Relaxed crystal structures

LiBiPd2O4 (P4/nmm), relaxed in PBE:
{"group": "P4/nmm", "origin": 2, "cell": {"a": 6.975, "c": 4.426}, "sites": [["Li", "2a", 0.75, 0.25, 0], ["Bi", "2c", 0.25, 0.25, -0.008], ["Pd", "4e", 0, 0, 0.5], ["O", "8i", 0.25, 0.5243, 0.265]]}

LiMnO4 (Cmcm), relaxed in PBE:
{"group": "Cmcm", "cell": {"a": 5.538, "b": 8.488, "c": 6.641}, "sites": [["Li", "4a", 0, 0, 0], ["Mn", "4c", 0, 0.3514, 0.25], ["O", "8f", 0, 0.2425, 0.0535], ["O", "8g", 0.2401, 0.4615, 0.25]]}

Li2GeTeO6 (R3), relaxed in PBE:
{"group": "R3", "cell": {"a": 5.081, "c": 14.67}, "sites": [["Li", "3a", 0, 0, 0.37], ["Li", "3a", 0, 0, 0.6272], ["Ge", "3a", 0, 0, 0.1612], ["Te", "3a", 0, 0, 0.84], ["O", "9b", 0.3194, 0.028, 0.2422], ["O", "9b", 0.6724, 0.9669, 0.7606]]}

Li2GeTeO6 (R3), relaxed in PBE:
{"group": "R3", "cell": {"a": 5.062, "c": 13.247}, "sites": [["Li", "3a", 0, 0, 0.285], ["Li", "3a", 0, 0, 0.7887], ["Ge", "3a", 0, 0, 0.0033], ["Te", "3a", 0, 0, 0.5006], ["O", "9b", 0.0443, 0.3438, 0.0746], ["O", "9b", 0.6503, 0.9517, 0.5759]]}

Li2InIO6 (R3), relaxed in PBE:
{"group": "R3", "cell": {"a": 5.233, "c": 13.99}, "sites": [["Li", "3a", 0, 0, 0.285], ["Li", "3a", 0, 0, 0.7973], ["In", "3a", 0, 0, 0.0096], ["I", "3a", 0, 0, 0.5011], ["O", "9b", 0.0428, 0.3775, 0.0835], ["O", "9b", 0.6798, 0.9756, 0.5732]]}

Li2InIO6 (R3), relaxed in PBE:
{"group": "R3", "cell": {"a": 5.381, "c": 14.503}, "sites": [["Li", "3a", 0, 0, 0.37], ["Li", "3a", 0, 0, 0.6182], ["In", "3a", 0, 0, 0.1377], ["I", "3a", 0, 0, 0.8248], ["O", "9b", 0.3563, 0.0486, 0.2281], ["O", "9b", 0.7195, 1.0056, 0.7422]]}
